Relaxed structures: I4/mcm Cr5B3(001) on Im-3m V(110)

2 cells of Cr5B3(001) on 9 of V(110), with [1-10] along [1-12]; the film is strained by +1.3% and −4.5% in the plane and +1.3% along its normal. The learned potential PET-MAD placed the film on the substrate, for up to three pairs of terminations. DFT then relaxed up to 6 Å on each side of the interface, with the rest of the substrate held and the rest of the film rigid, and the same atoms of each slab alone.

The interface (36 B, 60 Cr and 54 V atoms), relaxed in r2SCAN+rVV10:
150
Lattice="0 7.2968 0 -7.7394 0 0 0 0 40.32" pbc="T T F"
V -6.877 1.204 7.133
V -4.297 1.204 7.133
V -1.717 1.204 7.133
V -7.737 3.636 7.133
V -5.157 3.636 7.133
V -2.577 3.636 7.133
V -6.017 6.069 7.133
V -3.437 6.069 7.133
V -0.857 6.069 7.133
V -6.019 2.423 9.098
V -3.439 2.423 9.098
V -0.859 2.423 9.098
V -6.879 4.855 9.098
V -4.299 4.855 9.098
V -1.719 4.855 9.098
V -5.159 7.288 9.098
V -2.579 7.288 9.098
V 0.001 7.288 9.098
V -6.88 1.214 11.233
V -4.3 1.214 11.233
V -1.721 1.214 11.233
V -5.16 3.647 11.233
V -2.58 3.647 11.233
V -0.001 3.647 11.233
V -6.02 6.079 11.233
V -3.441 6.079 11.233
V -0.861 6.079 11.233
V 0 0.002 13.301
V -6.016 2.44 13.323
V -3.426 2.41 13.279
V -0.868 2.457 13.273
V -6.881 4.877 13.327
V -4.304 4.852 13.311
V -1.719 4.869 13.283
V -5.143 7.269 13.313
V -2.584 7.28 13.279
V -6.87 1.243 15.312
V -1.708 1.22 15.348
V -2.567 3.617 15.343
V -0.849 6.096 15.325
V -4.286 1.167 15.365
V -5.151 3.65 15.367
V -0.018 3.687 15.413
V -3.434 6.049 15.369
V -6.012 6.087 15.46
V -5.97 2.424 17.318
V -7.729 0.287 17.39
V -3.368 2.287 17.435
V -4.251 4.697 17.515
V -1.759 4.87 17.455
V -2.569 7.254 17.47
V -0.865 2.601 17.644
V -6.984 5.031 17.59
V -5.122 7.118 17.65
B -0.994 6.409 18.845
B -4.783 2.965 18.939
Cr -6.811 2.321 19.525
Cr -4.298 1.02 19.585
Cr -1.564 1.054 19.585
Cr -2.894 3.44 19.62
Cr -2.965 5.953 19.593
Cr -6.824 7.003 19.624
Cr -0.462 4.597 19.725
Cr -5.454 4.78 19.666
B -2.938 0.179 21.044
B -7.7 1.048 21.04
B -5.918 1.036 21.04
B -2.932 1.896 21.042
Cr -4.869 2.863 21.113
B -6.793 3.807 21.082
B -3.843 4.7 21.081
B -2.05 4.69 21.104
B -6.824 5.534 21.107
Cr -1.009 6.509 21.088
Cr -0.999 2.853 21.175
Cr -4.876 6.523 21.185
Cr -4.252 1.043 22.537
Cr -1.633 1.029 22.54
Cr -6.808 2.275 22.566
Cr -2.947 3.435 22.561
Cr -5.493 4.684 22.562
Cr -0.378 4.676 22.571
Cr -2.941 5.941 22.567
Cr -6.819 7.098 22.561
B -4.875 2.857 23.596
B -1.008 2.853 23.594
B -4.878 6.514 23.595
B -1.005 6.511 23.595
Cr -5.485 1.037 24.636
Cr -0.397 1.035 24.637
Cr -2.94 2.281 24.604
Cr -6.811 3.438 24.604
Cr -4.266 4.684 24.637
Cr -1.615 4.685 24.636
Cr -6.81 5.929 24.604
Cr -2.941 7.087 24.604
B -6.81 0.162 26.082
B -3.847 1.035 26.082
B -2.034 1.037 26.082
B -6.811 1.909 26.082
Cr -4.875 2.861 26.082
Cr -1.006 2.86 26.082
B -2.94 3.81 26.082
B -7.716 4.684 26.082
B -5.903 4.685 26.082
B -2.941 5.557 26.082
Cr -4.876 6.508 26.082
Cr -1.006 6.509 26.082
Cr -5.484 1.036 27.527
Cr -0.395 1.036 27.528
Cr -4.264 4.685 27.528
Cr -1.614 4.684 27.527
Cr -2.942 2.281 27.56
Cr -6.81 3.439 27.56
Cr -6.812 5.929 27.56
Cr -2.94 7.088 27.56
B -4.875 2.86 28.576
B -1.005 2.861 28.556
B -4.875 6.509 28.556
B -1.006 6.508 28.576
Cr -4.266 1.03 29.607
Cr -1.616 1.043 29.606
Cr -6.815 2.287 29.579
Cr -2.935 3.433 29.579
Cr -5.486 4.691 29.606
Cr -0.396 4.678 29.607
Cr -2.945 5.935 29.579
Cr -6.805 7.082 29.579
Cr -4.875 2.86 31.02
Cr -1.006 6.509 31.02
B -2.931 0.173 31.083
B -7.702 1.044 31.073
B -5.92 1.028 31.074
B -2.949 1.897 31.083
Cr -1.006 2.861 31.091
B -6.801 3.822 31.083
B -3.833 4.692 31.073
B -2.05 4.676 31.074
B -6.818 5.546 31.083
Cr -4.875 6.51 31.091
Cr -4.31 1.01 32.465
Cr -1.574 1.063 32.466
Cr -6.739 2.297 32.487
Cr -3.013 3.421 32.486
Cr -5.444 4.711 32.466
Cr -0.44 4.659 32.465
Cr -2.869 5.946 32.487
Cr -6.883 7.069 32.486
B -4.876 2.861 33.194
B -1.006 6.509 33.194

The strained slab of I4/mcm Cr5B3(001) alone (36 B and 60 Cr atoms), relaxed in r2SCAN+rVV10:
96
Lattice="0 7.2968 0 -7.7394 0 0 0 0 28" pbc="T T F"
B -4.867 2.841 6.848
B -0.997 6.49 6.848
Cr -4.302 0.973 7.622
Cr -1.562 1.062 7.622
Cr -6.715 2.318 7.582
Cr -3.019 3.365 7.582
Cr -0.433 4.621 7.622
Cr -5.432 4.71 7.622
Cr -2.845 5.966 7.582
Cr -6.889 7.013 7.582
B -2.919 0.162 8.985
B -7.694 1.031 8.976
B -5.91 1.003 8.976
B -2.946 1.872 8.986
Cr -4.867 2.841 9.033
Cr -0.997 2.841 9.022
B -6.788 3.811 8.985
B -3.824 4.679 8.976
B -2.041 4.652 8.976
B -6.816 5.521 8.985
Cr -4.867 6.49 9.022
Cr -0.997 6.49 9.033
Cr -4.244 1.01 10.481
Cr -1.621 1.024 10.482
Cr -6.805 2.262 10.49
Cr -2.929 3.421 10.49
Cr -5.491 4.673 10.482
Cr -0.374 4.658 10.481
Cr -2.935 5.91 10.49
Cr -6.799 7.069 10.49
B -4.867 2.842 11.503
B -0.997 2.841 11.524
B -4.867 6.49 11.524
B -0.997 6.49 11.503
Cr -2.932 2.262 12.521
Cr -6.802 3.42 12.522
Cr -6.802 5.911 12.521
Cr -2.933 7.068 12.522
Cr -5.476 1.018 12.553
Cr -0.388 1.017 12.555
Cr -4.258 4.665 12.555
Cr -1.607 4.667 12.553
B -6.801 0.143 13.999
B -3.838 1.016 13.999
B -2.025 1.018 13.999
B -6.803 1.89 13.999
Cr -4.867 2.842 13.999
Cr -0.998 2.841 13.999
B -2.932 3.792 13.999
B -7.708 4.665 13.999
B -5.895 4.667 13.999
B -2.933 5.539 13.999
Cr -4.868 6.49 13.999
Cr -0.997 6.49 13.999
Cr -5.475 1.018 15.444
Cr -0.386 1.018 15.445
Cr -4.256 4.666 15.445
Cr -1.606 4.666 15.444
Cr -2.933 2.262 15.477
Cr -6.802 3.421 15.477
Cr -6.803 5.91 15.477
Cr -2.932 7.069 15.477
B -4.867 2.841 16.493
B -0.997 2.842 16.474
B -4.866 6.49 16.474
B -0.997 6.49 16.493
Cr -4.257 1.011 17.524
Cr -1.608 1.024 17.523
Cr -6.807 2.268 17.496
Cr -2.927 3.415 17.496
Cr -5.477 4.673 17.523
Cr -0.388 4.66 17.524
Cr -2.937 5.917 17.496
Cr -6.797 7.063 17.496
Cr -4.867 2.842 18.937
Cr -0.997 6.49 18.937
B -2.923 0.155 19
B -7.694 1.025 18.99
B -5.912 1.009 18.991
B -2.94 1.879 19
Cr -0.997 2.842 19.009
B -6.793 3.803 19
B -3.824 4.674 18.99
B -2.042 4.658 18.991
B -6.81 5.527 19
Cr -4.867 6.491 19.009
Cr -4.302 0.992 20.382
Cr -1.566 1.044 20.383
Cr -6.731 2.279 20.404
Cr -3.005 3.402 20.403
Cr -0.432 4.64 20.382
Cr -5.435 4.692 20.383
Cr -2.861 5.927 20.404
Cr -6.874 7.051 20.403
B -4.868 2.842 21.111
B -0.998 6.49 21.111

The interface (36 B, 60 Cr and 54 V atoms), relaxed in r2SCAN+rVV10:
150
Lattice="0 7.2968 0 -7.7394 0 0 0 0 40.32" pbc="T T F"
V -6.877 1.204 7.404
V -4.297 1.204 7.404
V -1.717 1.204 7.404
V -7.737 3.636 7.404
V -5.157 3.636 7.404
V -2.577 3.636 7.404
V -6.017 6.069 7.404
V -3.437 6.069 7.404
V -0.857 6.069 7.404
V -6.019 2.423 9.369
V -3.439 2.423 9.369
V -0.859 2.423 9.369
V -6.879 4.855 9.369
V -4.299 4.855 9.369
V -1.719 4.855 9.369
V -5.159 7.288 9.369
V -2.579 7.288 9.369
V 0.001 7.288 9.369
V -6.88 1.214 11.504
V -4.3 1.214 11.504
V -1.721 1.214 11.504
V -5.16 3.647 11.504
V -2.58 3.647 11.504
V -0.001 3.647 11.504
V -6.02 6.079 11.504
V -3.441 6.079 11.504
V -0.861 6.079 11.504
V -0.866 2.442 13.549
V -1.717 4.867 13.496
V -2.569 7.293 13.549
V -7.736 0.029 13.563
V -5.15 0.016 13.618
V -6.023 2.422 13.618
V -3.437 2.409 13.564
V -6.888 4.878 13.562
V -4.284 4.856 13.562
V -1.714 1.222 15.623
V -5.166 3.622 15.622
V -2.575 3.558 15.585
V -7.73 3.713 15.59
V -3.436 6.027 15.589
V -6 6.117 15.621
V -0.85 6.182 15.585
V -4.296 1.148 15.697
V -6.869 1.295 15.697
V -0.881 2.607 17.746
V -4.122 4.493 17.711
V -1.708 4.873 17.675
V -7.035 5.245 17.711
V -2.539 7.134 17.746
V -7.675 0.342 17.906
V -3.485 2.099 17.907
V -6.172 2.889 17.899
V -4.988 6.848 17.899
B -5.579 1.22 19.182
B -1.709 1.22 19.218
B -5.578 4.868 19.238
B -1.709 4.867 19.666
Cr -7.519 4.291 19.991
Cr -3.638 5.446 19.991
Cr -1.074 6.689 20.05
Cr -3.657 0.674 20.063
Cr -7.5 1.766 20.063
Cr -4.959 3.04 20.097
Cr -2.344 3.047 20.051
Cr -6.198 6.698 20.097
B -7.515 0.254 21.53
Cr -5.578 1.22 21.534
Cr -1.709 1.22 21.53
B -3.641 2.186 21.53
B -6.614 3.049 21.515
B -0.677 3.044 21.511
B -3.643 3.926 21.523
Cr -5.578 4.868 21.525
B -7.514 5.811 21.523
B -4.543 6.688 21.515
B -2.74 6.693 21.511
Cr -1.708 4.868 21.709
Cr -3.642 0.638 23.006
Cr -7.514 1.802 23.006
Cr -4.955 3.047 22.992
Cr -2.341 3.037 23.001
Cr -7.498 4.284 23.023
Cr -3.658 5.453 23.023
Cr -6.202 6.69 22.992
Cr -1.076 6.7 23
B -5.578 1.22 24.032
B -1.708 1.22 24.046
B -5.578 4.869 24.046
B -1.709 4.868 24.045
Cr -7.513 0.641 25.05
Cr -3.644 1.798 25.05
Cr -3.643 4.289 25.05
Cr -7.514 5.447 25.05
Cr -6.187 3.045 25.081
Cr -1.099 3.043 25.083
Cr -4.969 6.692 25.083
Cr -2.318 6.693 25.081
B -3.644 0.269 26.527
Cr -5.579 1.22 26.527
Cr -1.708 1.22 26.527
B -7.512 2.17 26.527
B -4.549 3.043 26.527
B -2.736 3.045 26.527
B -7.514 3.917 26.527
Cr -5.578 4.869 26.527
Cr -1.709 4.868 26.527
B -3.643 5.819 26.527
B -6.606 6.694 26.527
B -0.68 6.692 26.527
Cr -7.514 0.641 28.006
Cr -3.643 1.799 28.005
Cr -6.186 3.044 27.973
Cr -1.098 3.045 27.973
Cr -3.645 4.289 28.006
Cr -7.513 5.448 28.005
Cr -4.967 6.693 27.973
Cr -2.317 6.693 27.973
B -5.578 1.22 29.001
B -1.708 1.22 29.003
B -5.578 4.868 29.003
B -1.708 4.869 29.001
Cr -3.643 0.651 30.021
Cr -7.513 1.789 30.02
Cr -4.974 3.043 30.048
Cr -2.312 3.045 30.047
Cr -7.513 4.3 30.021
Cr -3.644 5.437 30.02
Cr -6.181 6.693 30.047
Cr -1.104 6.691 30.048
B -7.512 0.258 31.515
B -3.642 2.183 31.518
B -6.621 3.044 31.508
B -0.666 3.044 31.504
B -3.642 3.907 31.515
B -7.511 5.831 31.518
B -4.535 6.692 31.504
B -2.752 6.693 31.508
Cr -5.576 1.222 31.599
Cr -1.708 1.22 31.596
Cr -5.578 4.868 31.596
Cr -1.706 4.87 31.599
Cr -3.647 0.632 32.909
Cr -7.516 1.806 32.907
Cr -4.983 3.047 32.887
Cr -2.302 3.048 32.887
Cr -7.516 4.28 32.909
Cr -3.646 5.454 32.907
Cr -6.172 6.696 32.887
Cr -1.114 6.695 32.887

The strained slab of I4/mcm Cr5B3(001) alone (36 B and 60 Cr atoms), relaxed in r2SCAN+rVV10:
96
Lattice="0 7.2968 0 -7.7394 0 0 0 0 26.88" pbc="T T F"
B -5.576 1.218 6.67
B -1.706 1.218 6.67
B -5.575 4.867 6.67
B -1.706 4.867 6.67
Cr -3.641 0.702 7.335
Cr -7.51 1.735 7.335
Cr -7.51 4.35 7.335
Cr -3.64 5.384 7.335
Cr -5.023 3.043 7.376
Cr -2.258 3.042 7.376
Cr -6.127 6.691 7.376
Cr -1.154 6.691 7.376
B -7.51 0.253 8.776
B -3.641 2.184 8.776
B -6.62 3.043 8.771
B -0.661 3.043 8.771
B -3.641 3.901 8.776
B -7.51 5.832 8.776
B -4.531 6.691 8.771
B -2.75 6.691 8.771
Cr -5.575 1.218 8.881
Cr -1.706 1.218 8.881
Cr -5.575 4.867 8.881
Cr -1.706 4.867 8.881
Cr -3.641 0.642 10.286
Cr -7.51 1.795 10.286
Cr -4.943 3.043 10.277
Cr -2.338 3.043 10.277
Cr -7.51 4.29 10.286
Cr -3.641 5.444 10.286
Cr -6.208 6.691 10.277
Cr -1.073 6.691 10.277
B -5.576 1.218 11.313
B -1.706 1.219 11.313
B -5.575 4.867 11.313
B -1.706 4.867 11.313
Cr -7.51 0.639 12.316
Cr -3.641 1.797 12.316
Cr -6.184 3.043 12.347
Cr -1.097 3.042 12.349
Cr -3.64 4.288 12.316
Cr -7.511 5.445 12.316
Cr -4.966 6.69 12.349
Cr -2.315 6.692 12.347
B -3.641 0.267 13.793
Cr -5.576 1.218 13.794
Cr -1.706 1.219 13.793
B -7.51 2.169 13.793
B -4.547 3.042 13.793
B -2.734 3.044 13.794
B -7.511 3.916 13.793
Cr -5.575 4.867 13.793
Cr -1.706 4.867 13.794
B -3.64 5.817 13.793
B -6.603 6.692 13.794
B -0.677 6.69 13.793
Cr -6.184 3.043 15.239
Cr -1.095 3.043 15.239
Cr -4.965 6.692 15.239
Cr -2.314 6.691 15.239
Cr -7.512 0.639 15.272
Cr -3.64 1.798 15.271
Cr -3.642 4.287 15.272
Cr -7.51 5.446 15.271
B -5.575 1.219 16.267
B -1.706 1.218 16.269
B -5.575 4.867 16.269
B -1.705 4.867 16.267
Cr -3.64 0.65 17.287
Cr -7.51 1.787 17.287
Cr -4.971 3.042 17.314
Cr -2.309 3.043 17.313
Cr -7.51 4.298 17.287
Cr -3.641 5.436 17.287
Cr -6.179 6.692 17.313
Cr -1.101 6.69 17.314
B -7.509 0.257 18.782
B -3.639 2.182 18.785
B -6.618 3.043 18.774
B -0.663 3.042 18.77
B -3.639 3.905 18.782
B -7.509 5.83 18.785
B -4.532 6.691 18.77
B -2.749 6.691 18.774
Cr -5.573 1.22 18.865
Cr -1.705 1.218 18.863
Cr -5.575 4.866 18.863
Cr -1.703 4.869 18.865
Cr -3.644 0.63 20.175
Cr -7.513 1.804 20.174
Cr -4.981 3.045 20.153
Cr -2.299 3.046 20.153
Cr -7.513 4.279 20.175
Cr -3.643 5.453 20.174
Cr -6.169 6.695 20.153
Cr -1.111 6.694 20.153

The interface (36 B, 60 Cr and 54 V atoms), relaxed in r2SCAN+rVV10:
150
Lattice="0 7.2968 0 -7.7394 0 0 0 0 40.32" pbc="T T F"
V -6.877 1.204 7.217
V -4.297 1.204 7.217
V -1.717 1.204 7.217
V -7.737 3.636 7.217
V -5.157 3.636 7.217
V -2.577 3.636 7.217
V -6.017 6.069 7.217
V -3.437 6.069 7.217
V -0.857 6.069 7.217
V -6.019 2.423 9.182
V -3.439 2.423 9.182
V -0.859 2.423 9.182
V -6.879 4.855 9.182
V -4.299 4.855 9.182
V -1.719 4.855 9.182
V -5.159 7.288 9.182
V -2.579 7.288 9.182
V 0.001 7.288 9.182
V -6.88 1.214 11.317
V -4.3 1.214 11.317
V -1.721 1.214 11.317
V -5.16 3.647 11.317
V -2.58 3.647 11.317
V -0.001 3.647 11.317
V -6.02 6.079 11.317
V -3.441 6.079 11.317
V -0.861 6.079 11.317
V -7.738 0.009 13.366
V -5.156 0 13.401
V -2.578 0.002 13.362
V -6.015 2.438 13.425
V -3.434 2.424 13.388
V -0.868 2.44 13.376
V -6.884 4.879 13.394
V -4.3 4.861 13.42
V -1.707 4.869 13.374
V -6.861 1.221 15.448
V -1.724 1.242 15.413
V -3.45 6.085 15.441
V -0.848 6.078 15.415
V -4.29 1.236 15.481
V -5.157 3.647 15.485
V -7.718 3.659 15.47
V -2.588 3.659 15.467
V -6.019 6.06 15.486
V -0.037 0.073 17.485
V -0.867 2.485 17.533
V -1.694 4.858 17.54
V -2.527 7.246 17.48
V -6.103 2.496 17.585
V -4.209 4.758 17.585
V -5.145 7.285 17.593
V -3.406 2.275 17.684
V -6.882 5.019 17.675
Cr -1.326 1.297 19.527
Cr -1.201 6.065 19.529
Cr -6.507 0.06 19.593
Cr -5.053 2.371 19.556
Cr -7.657 3.664 19.589
Cr -2.626 3.704 19.588
Cr -5.223 4.997 19.567
Cr -3.768 7.291 19.594
B -2.165 0.026 20.99
B -0.369 0.039 20.992
B -5.137 0.887 21.02
B -1.272 2.819 20.998
B -6.031 3.665 21.003
B -4.246 3.698 21.003
B -1.267 4.545 21.001
B -5.139 6.477 21.027
Cr -7.075 1.861 21.081
Cr -3.202 1.86 21.081
Cr -7.074 5.502 21.088
Cr -3.202 5.502 21.09
Cr -6.458 0.034 22.499
Cr -3.818 0.035 22.498
Cr -1.271 1.276 22.496
Cr -5.131 2.438 22.502
Cr -7.696 3.681 22.489
Cr -2.58 3.68 22.489
Cr -5.143 4.923 22.504
Cr -1.264 6.088 22.498
B -7.074 1.86 23.529
B -3.201 1.858 23.528
B -7.074 5.505 23.527
B -3.201 5.505 23.529
Cr -5.138 1.278 24.544
Cr -1.269 2.436 24.544
Cr -1.268 4.927 24.544
Cr -5.138 6.084 24.544
Cr -7.682 0.034 24.575
Cr -2.594 0.033 24.577
Cr -6.464 3.681 24.577
Cr -3.812 3.683 24.575
B -6.044 0.033 26.021
B -4.231 0.034 26.022
B -1.269 0.907 26.022
Cr -7.073 1.858 26.021
Cr -3.203 1.858 26.022
B -5.137 2.808 26.022
B -2.174 3.681 26.021
B -0.361 3.683 26.022
B -5.138 4.555 26.022
Cr -7.073 5.506 26.022
Cr -3.203 5.506 26.021
B -1.267 6.456 26.022
Cr -7.681 0.034 27.467
Cr -2.592 0.034 27.467
Cr -5.139 1.278 27.5
Cr -1.268 2.437 27.499
Cr -6.462 3.682 27.467
Cr -3.811 3.682 27.467
Cr -1.269 4.927 27.5
Cr -5.137 6.085 27.499
B -7.074 1.858 28.513
B -3.203 1.858 28.513
B -7.073 5.506 28.513
B -3.204 5.506 28.513
Cr -1.268 1.28 29.524
Cr -5.138 2.436 29.524
Cr -5.138 4.928 29.524
Cr -1.269 6.085 29.524
Cr -6.46 0.034 29.552
Cr -3.817 0.035 29.552
Cr -7.687 3.683 29.552
Cr -2.59 3.682 29.552
Cr -7.073 1.859 30.923
Cr -3.204 1.859 30.922
Cr -7.074 5.507 30.922
Cr -3.204 5.507 30.923
B -2.156 0.034 31.046
B -0.38 0.034 31.046
B -5.139 0.898 31.04
B -1.269 2.817 31.039
B -6.026 3.682 31.046
B -4.25 3.682 31.046
B -1.269 4.546 31.04
B -5.139 6.465 31.039
Cr -6.51 0.034 32.466
Cr -3.767 0.033 32.466
Cr -1.269 1.331 32.504
Cr -5.138 2.386 32.503
Cr -7.637 3.681 32.466
Cr -2.64 3.682 32.466
Cr -5.138 4.979 32.504
Cr -1.268 6.035 32.503
B -7.073 1.858 33.111
B -3.204 1.858 33.111
B -7.073 5.506 33.111
B -3.203 5.506 33.111

The strained slab of I4/mcm Cr5B3(001) alone (36 B and 60 Cr atoms), relaxed in r2SCAN+rVV10:
96
Lattice="0 7.2968 0 -7.7394 0 0 0 0 26.88" pbc="T T F"
Cr -6.488 0.041 6.733
Cr -3.774 0.041 6.733
Cr -1.261 1.297 6.72
Cr -5.132 2.427 6.72
Cr -7.643 3.684 6.734
Cr -2.618 3.684 6.733
Cr -5.132 4.949 6.722
Cr -1.262 6.071 6.722
Cr -7.065 1.862 8.026
Cr -3.196 1.862 8.024
Cr -7.065 5.51 8.024
Cr -3.196 5.51 8.023
B -2.159 0.037 8.097
B -0.364 0.037 8.097
B -5.131 0.897 8.084
B -1.261 2.827 8.084
B -6.028 3.687 8.097
B -4.233 3.687 8.096
B -1.261 4.544 8.083
B -5.13 6.477 8.083
Cr -6.445 0.039 9.568
Cr -3.817 0.039 9.569
Cr -1.261 1.286 9.584
Cr -5.13 2.438 9.584
Cr -7.686 3.685 9.569
Cr -2.575 3.685 9.568
Cr -5.131 4.938 9.581
Cr -1.261 6.083 9.582
B -7.065 1.862 10.597
B -3.196 1.862 10.598
B -7.066 5.51 10.595
B -3.196 5.511 10.595
Cr -7.675 0.039 11.641
Cr -2.587 0.037 11.643
Cr -5.13 1.283 11.61
Cr -1.261 2.441 11.61
Cr -6.456 3.686 11.643
Cr -3.805 3.687 11.641
Cr -1.261 4.931 11.61
Cr -5.131 6.089 11.61
B -6.037 0.037 13.087
B -4.224 0.039 13.087
B -1.262 0.911 13.087
Cr -7.065 1.862 13.087
Cr -3.196 1.862 13.087
B -5.13 2.812 13.087
B -2.167 3.686 13.087
B -0.354 3.687 13.087
B -5.131 4.559 13.087
Cr -7.066 5.511 13.087
Cr -3.196 5.511 13.087
B -1.26 6.461 13.087
Cr -7.674 0.038 14.533
Cr -2.585 0.038 14.533
Cr -6.455 3.687 14.533
Cr -3.804 3.687 14.533
Cr -5.132 1.283 14.566
Cr -1.261 2.441 14.565
Cr -1.262 4.931 14.566
Cr -5.13 6.09 14.565
B -7.067 1.862 15.579
B -3.196 1.862 15.579
B -7.066 5.511 15.579
B -3.197 5.511 15.579
Cr -6.453 0.038 16.618
Cr -3.81 0.039 16.618
Cr -1.261 1.284 16.589
Cr -5.131 2.441 16.59
Cr -7.68 3.688 16.618
Cr -2.583 3.687 16.618
Cr -5.13 4.933 16.589
Cr -1.262 6.089 16.59
Cr -7.066 1.863 17.988
Cr -3.197 1.863 17.988
Cr -7.067 5.511 17.988
Cr -3.196 5.512 17.988
B -2.149 0.038 18.112
B -0.373 0.039 18.112
B -5.132 0.902 18.106
B -1.262 2.822 18.105
B -6.019 3.687 18.112
B -4.243 3.687 18.112
B -1.262 4.551 18.106
B -5.132 6.47 18.105
Cr -6.503 0.038 19.532
Cr -3.76 0.038 19.532
Cr -7.63 3.686 19.532
Cr -2.633 3.687 19.532
Cr -1.262 1.335 19.569
Cr -5.13 2.391 19.569
Cr -5.131 4.984 19.569
Cr -1.261 6.039 19.569
B -7.066 1.862 20.176
B -3.196 1.862 20.177
B -7.066 5.511 20.177
B -3.196 5.511 20.176
